Relaxed crystal structures

Cu2ZnSiTe2S2 (C2), relaxed in r2SCAN:
{"group": "C2", "cell": {"a": 8.056, "b": 11.044, "c": 5.641, "beta": 135.29}, "sites": [["Cu", "2a", 0, 0, 0], ["Si", "2a", 0, 0.4914, 0], ["Cu", "2b", 0, 0.2026, 0.5], ["Zn", "2b", 0, 0.7138, 0.5], ["S", "4c", 0.2681, 0.1008, 0.5391], ["Te", "4c", 0.2424, 0.3577, 0.9832]]}

Cu2HgSnTe2S2 (C2), relaxed in r2SCAN:
{"group": "C2", "cell": {"a": 13.001, "b": 5.897, "c": 5.921, "beta": 116.06}, "sites": [["Cu", "4c", 0.25, 0, 0.3035], ["Hg", "2a", 0, 0.4884, 0], ["Sn", "2b", 0, 0.0388, 0.5], ["Te", "4c", 0.1473, 0.7629, 0.8886], ["S", "4c", 0.1382, 0.2505, 0.393]]}
